Relaxed structures from a DFT study of F on O's site in amorphous InGaZnO4

They can include metastable forms and reference structures, such as a clean host or a free molecule. Learned potentials proposed many of the starting structures, and made any amorphous part.

A periodic cell (FGa24In24O95Zn24, charge +1), relaxed in r2SCAN:
168
Lattice="12.9591 0 0 0 12.9591 0 0 0 12.9591" pbc="T T T"
O 7.565 0.44 0.15
O 10.424 0.593 0.241
Zn 1.187 10.167 0.22
In 5.442 6.164 0.399
O 3.247 5.998 0.477
Zn 11.288 9.775 0.547
In 10.26 2.628 0.596
Zn 8.745 8.268 0.798
O 2.863 9.532 0.946
In 11.971 6.88 0.971
O 0.46 0.949 1.1
Zn 11.863 12.708 1.102
O 7.642 6.751 1.206
O 9.669 4.508 1.258
O 12.659 10.946 1.294
O 6.657 2.559 1.528
In 2.498 4.224 1.636
O 10.453 8.313 1.563
In 4.313 10.975 1.573
O 3.479 12.873 1.629
O 6.059 9.544 1.694
O 8.923 11.38 1.708
In 2.589 7.689 1.786
Ga 7.096 0.822 1.905
O 3.996 2.884 2.02
Zn 1.624 12.662 2.098
O 0.753 6.999 2.236
O 5.517 5.336 2.26
Ga 7.321 10.784 2.343
O 0.583 3.937 2.431
O 6.165 12.264 2.442
O 10.919 2.478 2.631
Ga 5.612 3.533 2.688
Ga 3.672 1.294 2.848
O 11.451 5.992 2.978
Ga 7.66 6.306 3.018
O 8.489 0.94 3.106
In 12.863 2.008 3.084
O 11.74 12.56 3.144
O 4.032 7.676 3.196
Ga 12.589 10.886 3.237
Zn 9.853 12.473 3.206
In 10.158 4.306 3.324
Ga 0.342 5.555 3.293
O 1.439 11.187 3.311
O 1.917 1.28 3.487
O 2.808 5.204 3.538
Zn 10.61 7.853 3.641
O 8.109 4.615 3.66
O 4.206 10.725 3.781
Ga 4.565 5.972 3.878
In 5.454 9.008 3.917
O 11.854 9.397 3.982
O 7.335 9.994 3.975
O 5.068 1.323 4.075
O 6.301 6.961 4.124
O 8.79 7.339 4.154
Zn 5.203 12.331 4.392
O 5.348 4.114 4.479
F 1.864 8.803 4.624
Ga 2.465 10.87 4.84
In 8.07 1.05 5.07
O 0.495 5.456 5.11
O 12.922 1.732 5.169
O 9.452 12.065 5.162
Zn 7.168 4.466 5.322
Ga 1.744 1.161 5.443
O 10.823 4.058 5.39
O 3.05 12.641 5.363
Zn 8.142 10.677 5.526
In 2.383 4.741 5.637
O 11.269 7.235 5.622
Ga 7.445 7.651 5.567
O 3.997 6.239 5.749
O 6.754 12.433 5.703
In 12.817 8.94 5.807
In 4.861 2.527 5.931
O 2.752 2.704 5.892
O 0.627 10.916 5.891
O 7.061 2.618 6.041
Ga 11.806 5.487 5.958
O 5.907 8.719 6.052
Zn 11.446 2.327 6.232
In 3.072 8.07 6.348
O 3.308 10.14 6.436
O 8.612 8.938 6.486
O 9.576 1.471 6.571
O 7.086 6.007 6.576
Ga 10.191 8.006 6.92
Ga 9.946 12.574 6.87
O 1.155 7.903 7.091
O 1.391 0.358 7.263
O 11.332 9.399 7.296
Ga 0.153 11.883 7.337
O 4.75 0.976 7.43
Ga 5.334 5.987 7.383
In 3.366 12.122 7.406
Ga 6.319 12.772 7.471
O 4.82 4.173 7.552
O 11.554 12.789 7.64
Zn 8.106 2.393 7.715
O 2.088 5.092 7.747
O 12.176 5.481 7.747
O 4.295 7.455 8.026
In 5.415 9.377 8.042
O 5.294 11.413 8.045
O 8.737 11.706 7.977
O 12.453 2.47 8.14
O 9.61 6.839 8.187
Zn 8.079 5.69 8.447
Zn 8.617 9.793 8.376
O 7.134 0.942 8.649
Zn 1.386 1.732 8.637
In 0.835 6.576 8.632
Ga 3.354 4.208 8.718
O 8.361 3.83 8.88
Ga 12.196 4.087 8.9
O 0.107 11.066 9.063
O 6.24 6.085 9.172
O 7.09 9.078 9.242
Zn 11.848 9.568 9.153
Zn 11.633 1.003 9.261
O 2.978 2.521 9.309
O 2.718 12.263 9.366
In 4.902 1.538 9.529
Zn 8.538 12.943 9.608
O 9.87 1.409 9.808
O 12.293 7.71 9.79
O 4.17 9.441 9.827
O 9.944 9.28 9.861
O 10.812 4.405 10.11
Ga 9.393 3.152 10.235
O 0.459 4.658 10.191
In 10.325 7.021 10.158
In 4.034 7.41 10.16
Ga 1.112 12.043 10.249
O 3.863 5.178 10.277
O 0.378 0.838 10.425
Zn 5.949 4.628 10.405
O 1.981 7.095 10.43
Zn 7.055 7.603 10.454
O 5.036 12.899 10.743
O 5.947 2.77 10.752
O 8.476 6.381 10.807
In 3.847 11.195 10.844
O 8.2 11.804 11.148
Ga 9.035 10.123 11.213
Zn 0.447 7.7 11.416
Ga 12.034 4.814 11.636
In 2.166 5.176 11.585
O 1.831 11.274 11.73
O 5.443 7.589 11.805
Zn 6.381 12.437 11.932
O 8.809 3.203 11.978
O 10.779 6.193 12.192
O 7.947 9.026 12.213
In 0.691 1.974 12.258
O 6.569 4.819 12.319
O 10.291 10.872 12.335
O 11.934 3.122 12.355
Zn 6.816 2.788 12.483
O 0.365 5.885 12.529
O 5.149 10.964 12.534
O 2.128 3.382 12.641
In 8.647 5.35 12.642
Zn 6.031 9.268 12.655
O 12.828 8.674 12.878
Ga 9.128 12.287 12.939

A periodic cell (FGa24In24O95Zn24, charge +1), relaxed in HSE06:
168
Lattice="12.9591 0 0 0 12.9591 0 0 0 12.9591" pbc="T T T"
O 7.544 0.444 0.153
Zn 1.193 10.156 0.208
O 10.407 0.6 0.269
In 5.447 6.153 0.389
O 3.256 5.999 0.471
Zn 11.307 9.781 0.535
In 10.28 2.632 0.588
Zn 8.753 8.256 0.795
In 11.99 6.892 0.957
O 2.855 9.525 0.966
O 0.455 0.959 1.111
Zn 11.858 12.718 1.128
O 7.651 6.741 1.208
O 9.662 4.489 1.25
O 12.677 10.949 1.292
O 6.641 2.56 1.537
O 10.471 8.309 1.543
In 2.514 4.242 1.626
In 4.296 10.969 1.576
O 3.465 12.858 1.645
O 6.033 9.564 1.698
O 8.886 11.39 1.711
In 2.605 7.684 1.791
Ga 7.099 0.831 1.911
O 3.981 2.881 2.013
Zn 1.612 12.664 2.126
O 5.504 5.339 2.247
O 0.771 6.994 2.216
Ga 7.288 10.799 2.346
O 0.615 3.952 2.426
O 6.154 12.286 2.447
O 10.956 2.501 2.613
Ga 5.589 3.54 2.675
Ga 3.665 1.294 2.843
O 11.466 5.99 2.955
Ga 7.673 6.324 3.022
O 8.477 0.944 3.126
In 12.89 2.049 3.084
O 11.709 12.516 3.143
O 4.044 7.682 3.189
Ga 12.582 10.868 3.23
Zn 9.826 12.453 3.218
In 10.175 4.308 3.308
Ga 0.353 5.566 3.282
O 1.422 11.189 3.339
O 1.917 1.283 3.489
O 2.824 5.208 3.533
Zn 10.621 7.848 3.635
O 8.149 4.652 3.67
O 4.201 10.725 3.783
Ga 4.57 5.982 3.875
In 5.441 9.014 3.931
O 11.869 9.384 3.996
O 7.303 10.013 3.976
O 5.037 1.324 4.085
O 6.303 6.965 4.117
O 8.783 7.38 4.143
Zn 5.208 12.333 4.385
O 5.352 4.112 4.466
F 1.866 8.791 4.639
Ga 2.46 10.865 4.851
In 8.062 1.042 5.082
O 0.508 5.451 5.094
O 12.93 1.734 5.154
O 9.439 12.049 5.174
Zn 7.167 4.459 5.302
Ga 1.749 1.169 5.447
O 10.849 4.056 5.367
O 3.031 12.635 5.38
Zn 8.153 10.648 5.522
In 2.396 4.753 5.629
O 11.268 7.219 5.626
Ga 7.442 7.653 5.563
O 3.991 6.257 5.746
O 6.746 12.454 5.711
In 12.816 8.944 5.823
In 4.858 2.528 5.925
O 2.758 2.72 5.875
Ga 11.825 5.479 5.947
O 0.636 10.899 5.931
O 7.053 2.613 6.034
O 5.918 8.723 6.053
Zn 11.45 2.32 6.221
In 3.062 8.068 6.37
O 3.305 10.128 6.436
O 8.621 8.918 6.495
O 9.568 1.459 6.559
O 7.088 6.008 6.564
Ga 10.197 7.981 6.924
Ga 9.943 12.568 6.871
O 1.151 7.895 7.095
O 1.391 0.369 7.269
O 11.332 9.371 7.304
Ga 0.155 11.897 7.347
O 4.739 0.989 7.442
Ga 5.344 5.991 7.383
In 3.359 12.114 7.404
O 4.814 4.188 7.538
Ga 6.29 12.786 7.467
O 11.557 12.806 7.615
Zn 8.094 2.38 7.713
O 2.093 5.103 7.736
O 12.186 5.469 7.735
O 4.313 7.458 8.031
In 5.421 9.378 8.041
O 5.282 11.407 8.011
O 8.774 11.688 7.995
O 12.454 2.474 8.152
O 9.613 6.841 8.212
Zn 8.093 5.667 8.419
Zn 8.626 9.778 8.386
O 7.137 0.923 8.641
Zn 1.386 1.736 8.649
In 0.828 6.569 8.627
Ga 3.355 4.22 8.705
O 8.391 3.816 8.868
Ga 12.196 4.09 8.902
O 0.075 11.095 9.077
O 6.266 6.066 9.162
O 7.084 9.071 9.235
Zn 11.842 9.569 9.156
Zn 11.636 1 9.256
O 2.985 2.535 9.3
O 2.708 12.236 9.353
In 4.883 1.536 9.541
Zn 8.545 12.93 9.602
O 9.877 1.398 9.818
O 12.282 7.702 9.784
O 4.178 9.442 9.826
O 9.94 9.283 9.892
O 10.824 4.384 10.116
Ga 9.404 3.14 10.233
O 0.46 4.672 10.184
In 10.317 7.04 10.177
In 4.019 7.424 10.158
O 3.856 5.191 10.267
Ga 1.111 12.046 10.253
O 0.394 0.842 10.448
Zn 5.934 4.625 10.411
O 1.982 7.092 10.414
Zn 7.046 7.585 10.438
O 5.931 2.764 10.749
O 5.024 12.887 10.728
In 3.84 11.189 10.836
O 8.49 6.412 10.857
Ga 9.032 10.133 11.237
O 8.197 11.809 11.162
Zn 0.435 7.678 11.401
Ga 12.042 4.814 11.631
In 2.167 5.177 11.576
O 1.839 11.259 11.714
O 5.43 7.58 11.802
Zn 6.366 12.424 11.931
O 8.817 3.203 11.972
O 10.8 6.189 12.189
O 7.942 9.052 12.237
In 0.697 1.979 12.276
O 6.573 4.816 12.318
O 11.951 3.126 12.36
O 10.281 10.886 12.355
Zn 6.824 2.782 12.477
O 0.376 5.885 12.519
O 5.123 10.959 12.531
O 2.123 3.394 12.635
In 8.648 5.336 12.646
Zn 6.024 9.269 12.657
O 12.832 8.672 12.858
Ga 9.114 12.299 12.95

A periodic cell (FGa24In24O95Zn24, charge -1), relaxed in r2SCAN:
168
Lattice="12.9591 0 0 0 12.9591 0 0 0 12.9591" pbc="T T T"
O 7.571 0.46 0.115
O 3.381 5.859 0.252
In 5.455 6.144 0.318
Zn 1.195 10.146 0.276
O 10.413 0.611 0.363
Zn 11.299 9.809 0.534
In 10.352 2.66 0.648
Zn 8.787 8.269 0.76
In 12.124 6.911 0.974
O 0.44 1.015 1.136
O 7.621 6.782 1.129
O 2.838 9.616 1.093
O 9.617 4.486 1.292
O 12.661 10.956 1.307
Zn 11.871 12.79 1.308
O 6.67 2.557 1.495
In 2.55 4.373 1.495
O 10.488 8.308 1.52
In 4.263 11.088 1.551
O 3.412 0.016 1.665
O 5.966 9.545 1.686
O 8.832 11.339 1.675
Ga 7.1 0.818 1.873
O 4.003 3 2.022
O 0.634 4.242 2.164
O 5.596 5.382 2.248
O 0.945 7.115 2.184
Zn 1.547 12.799 2.221
Ga 7.232 10.765 2.327
In 2.819 7.957 2.4
O 6.119 12.291 2.401
Ga 5.662 3.559 2.64
O 11.05 2.601 2.677
Ga 3.653 1.414 2.841
O 11.523 6.05 2.945
Ga 7.515 6.309 2.931
O 8.48 0.915 3.089
Zn 9.746 12.338 3.204
O 11.599 12.369 3.223
In 0.059 2.539 3.302
In 10.164 4.395 3.345
Ga 12.574 10.803 3.25
Ga 0.464 5.753 3.381
O 1.393 11.274 3.362
O 1.924 1.457 3.527
O 2.871 5.334 3.52
O 8.078 4.666 3.625
Zn 10.564 7.809 3.607
O 4.153 10.802 3.779
In 5.291 9.019 3.879
Ga 4.618 5.827 3.998
O 6.126 7.027 4.048
O 8.634 7.416 4.013
O 11.921 9.262 3.956
O 7.195 10.023 3.978
O 5.051 1.38 4.07
Zn 5.137 12.389 4.393
O 5.399 4.114 4.46
F 2.1 8.859 4.551
O 0.278 4.25 4.76
Ga 2.421 10.915 4.886
In 8.059 1.032 5.056
O 0.652 6.605 5.142
O 12.848 1.507 5.175
O 9.352 12.022 5.165
Zn 7.26 4.441 5.329
O 10.664 4.107 5.439
O 3.03 12.689 5.379
Ga 1.714 1.195 5.487
O 11.048 7.085 5.525
Ga 7.412 7.704 5.491
Zn 8.025 10.657 5.542
In 2.16 4.833 5.592
In 12.886 8.646 5.735
O 6.692 12.458 5.696
Ga 11.991 5.442 5.753
O 3.99 6.268 5.772
In 4.823 2.568 5.932
O 2.717 2.764 5.936
O 0.655 10.755 5.894
O 7.064 2.614 6.03
O 5.903 8.766 6.023
Zn 11.433 2.386 6.121
O 9.578 1.437 6.544
O 7.098 6.039 6.494
In 3.069 8.091 6.452
O 8.612 8.916 6.462
O 3.369 10.182 6.464
Ga 9.948 12.543 6.832
Ga 10.174 7.913 6.884
O 11.398 9.233 7.234
O 1.371 0.302 7.284
Ga 0.158 11.785 7.29
O 4.736 1.007 7.434
Ga 5.378 5.997 7.372
O 1.242 8.161 7.365
In 3.359 12.138 7.43
O 4.876 4.176 7.521
Ga 6.299 12.812 7.466
O 12.267 5.468 7.594
O 11.55 12.681 7.624
Zn 8.145 2.378 7.694
O 2.122 5.169 7.695
O 4.382 7.474 8.043
In 5.433 9.425 8.027
O 8.744 11.683 7.959
O 12.454 2.465 8.102
O 5.301 11.46 8.095
O 9.607 6.851 8.243
Zn 8.135 5.657 8.396
Zn 8.666 9.76 8.352
O 7.153 0.95 8.634
Ga 3.364 4.218 8.621
In 0.832 6.588 8.624
Zn 1.368 1.696 8.654
Ga 12.203 4.114 8.803
O 8.401 3.81 8.865
O 0.133 11.019 9.041
O 6.331 6.055 9.121
Zn 11.913 9.493 9.073
Zn 11.649 0.976 9.181
O 7.108 9.099 9.219
O 2.965 2.548 9.254
O 2.718 12.307 9.392
In 4.869 1.556 9.537
Zn 8.562 12.935 9.566
O 9.899 1.398 9.776
O 12.304 7.677 9.809
O 4.174 9.475 9.81
O 9.974 9.301 9.855
O 10.845 4.428 10.047
O 0.474 4.69 10.1
Ga 9.457 3.147 10.219
O 3.912 5.185 10.163
In 10.342 7.047 10.203
In 4.037 7.444 10.158
Ga 1.099 12.012 10.245
O 0.366 0.81 10.403
Zn 5.968 4.623 10.369
O 2.016 7.088 10.404
Zn 7.072 7.602 10.399
O 5.973 2.765 10.723
In 3.839 11.214 10.848
O 5.015 12.936 10.771
O 8.5 6.441 10.862
O 8.208 11.826 11.119
Ga 9.05 10.147 11.199
Zn 0.521 7.704 11.416
In 2.221 5.129 11.493
Ga 12.082 4.825 11.589
O 5.486 7.607 11.739
O 1.827 11.223 11.716
Zn 6.404 12.425 11.891
O 8.88 3.203 11.963
O 10.823 6.16 12.209
O 7.95 9.089 12.225
In 0.689 1.943 12.273
O 11.94 3.123 12.289
O 6.62 4.796 12.28
O 10.292 10.914 12.326
Zn 6.895 2.773 12.433
O 2.161 3.325 12.531
O 0.425 5.887 12.461
O 5.152 10.982 12.526
In 8.69 5.349 12.64
Zn 6.022 9.269 12.658
O 12.806 8.704 12.812
Ga 9.144 12.308 12.946

A periodic cell (FGa24In24O95Zn24, charge -1), relaxed in HSE06:
168
Lattice="12.9591 0 0 0 12.9591 0 0 0 12.9591" pbc="T T T"
Ga 9.126 12.315 0.003
O 7.548 0.461 0.122
O 3.399 5.82 0.224
In 5.458 6.126 0.309
Zn 1.196 10.139 0.263
O 10.388 0.617 0.389
Zn 11.311 9.798 0.526
In 10.382 2.659 0.642
Zn 8.787 8.248 0.755
In 12.145 6.915 0.969
O 0.461 0.945 1.054
O 7.629 6.763 1.132
O 2.829 9.632 1.116
O 9.618 4.46 1.282
O 12.666 10.934 1.312
Zn 11.875 12.775 1.285
O 6.641 2.559 1.501
In 2.546 4.386 1.485
O 10.498 8.291 1.5
In 4.256 11.088 1.56
O 3.418 0.011 1.685
O 5.958 9.568 1.692
O 8.804 11.362 1.69
Ga 7.098 0.832 1.881
O 3.972 3.003 2.024
O 0.657 4.249 2.183
O 5.578 5.388 2.24
O 0.968 7.118 2.178
Zn 1.546 12.796 2.216
Ga 7.212 10.784 2.341
In 2.814 8 2.439
O 6.114 12.312 2.413
Ga 5.626 3.57 2.627
O 11.092 2.626 2.661
Ga 3.632 1.419 2.847
O 11.537 6.05 2.927
Ga 7.525 6.33 2.938
O 8.463 0.937 3.11
Ga 12.567 10.803 3.248
Zn 9.738 12.362 3.208
O 11.588 12.36 3.199
In 0.07 2.581 3.35
In 10.183 4.4 3.327
Ga 0.479 5.77 3.382
O 1.377 11.284 3.379
O 1.9 1.457 3.519
O 2.872 5.335 3.535
O 8.117 4.708 3.633
Zn 10.572 7.809 3.605
O 4.152 10.808 3.784
In 5.281 9.024 3.89
Ga 4.615 5.838 3.999
O 6.125 7.028 4.042
O 8.619 7.463 4.004
O 11.919 9.27 3.973
O 7.163 10.045 3.99
O 5.017 1.388 4.081
O 5.398 4.119 4.448
Zn 5.153 12.394 4.38
F 2.086 8.863 4.56
O 0.306 4.269 4.771
Ga 2.411 10.923 4.889
In 8.055 1.034 5.07
O 0.623 6.621 5.133
O 12.859 1.527 5.19
O 9.352 12.021 5.171
Zn 7.253 4.442 5.306
O 10.697 4.104 5.41
O 3.011 12.69 5.391
Ga 1.718 1.197 5.49
O 11.019 7.065 5.52
Ga 7.404 7.707 5.491
Zn 8.057 10.635 5.532
In 2.176 4.836 5.591
Ga 12 5.45 5.748
In 12.886 8.654 5.742
O 6.693 12.489 5.7
O 3.986 6.286 5.776
In 4.823 2.57 5.929
O 2.728 2.767 5.92
O 0.65 10.752 5.911
O 7.059 2.62 6.024
O 5.9 8.76 6.03
Zn 11.431 2.387 6.135
O 9.568 1.431 6.54
O 7.095 6.041 6.487
In 3.082 8.102 6.462
O 8.614 8.903 6.473
O 3.351 10.182 6.457
Ga 9.945 12.543 6.834
Ga 10.172 7.89 6.886
O 11.402 9.197 7.239
O 1.374 0.304 7.291
Ga 0.159 11.796 7.293
O 4.73 1.017 7.449
Ga 5.384 6.002 7.374
O 1.254 8.14 7.353
In 3.357 12.128 7.423
O 4.868 4.189 7.508
Ga 6.278 12.822 7.461
O 12.273 5.469 7.591
O 11.553 12.694 7.606
Zn 8.126 2.37 7.697
O 2.116 5.163 7.685
In 5.452 9.419 8.039
O 5.295 11.445 8.047
O 8.779 11.666 7.972
O 12.452 2.475 8.116
O 4.394 7.478 8.051
O 9.604 6.855 8.265
Zn 8.142 5.642 8.377
Zn 8.679 9.746 8.367
O 7.161 0.929 8.625
Ga 3.364 4.222 8.609
In 0.835 6.586 8.613
Zn 1.365 1.698 8.656
Ga 12.208 4.125 8.806
O 8.429 3.801 8.854
O 0.111 11.031 9.042
O 6.348 6.042 9.118
Zn 11.909 9.488 9.073
Zn 11.651 0.974 9.176
O 2.969 2.554 9.245
O 7.113 9.089 9.221
O 2.719 12.274 9.377
In 4.843 1.548 9.55
Zn 8.57 12.923 9.565
O 9.906 1.389 9.785
O 12.3 7.665 9.802
O 4.197 9.471 9.816
O 9.974 9.301 9.885
O 10.857 4.411 10.053
O 0.477 4.7 10.098
O 3.907 5.19 10.149
Ga 9.47 3.138 10.216
In 10.343 7.051 10.216
In 4.029 7.45 10.158
Ga 1.103 12.004 10.233
O 0.383 0.802 10.399
Zn 5.95 4.617 10.371
O 2.021 7.081 10.39
Zn 7.068 7.587 10.401
O 5.953 2.755 10.719
O 5.012 12.913 10.746
In 3.833 11.202 10.844
O 8.518 6.474 10.912
O 8.208 11.829 11.134
Ga 9.048 10.153 11.223
Zn 0.511 7.673 11.404
In 2.227 5.123 11.483
Ga 12.093 4.819 11.59
O 5.473 7.597 11.743
O 1.831 11.198 11.689
Zn 6.39 12.414 11.893
O 8.886 3.202 11.955
O 10.844 6.15 12.204
O 7.944 9.11 12.247
In 0.702 1.939 12.257
O 11.959 3.117 12.286
O 6.627 4.794 12.273
Zn 6.9 2.769 12.425
O 10.277 10.92 12.354
O 2.15 3.329 12.518
O 0.437 5.877 12.463
O 5.129 10.981 12.528
In 8.695 5.329 12.642
Zn 6.013 9.27 12.665
O 12.815 8.692 12.8
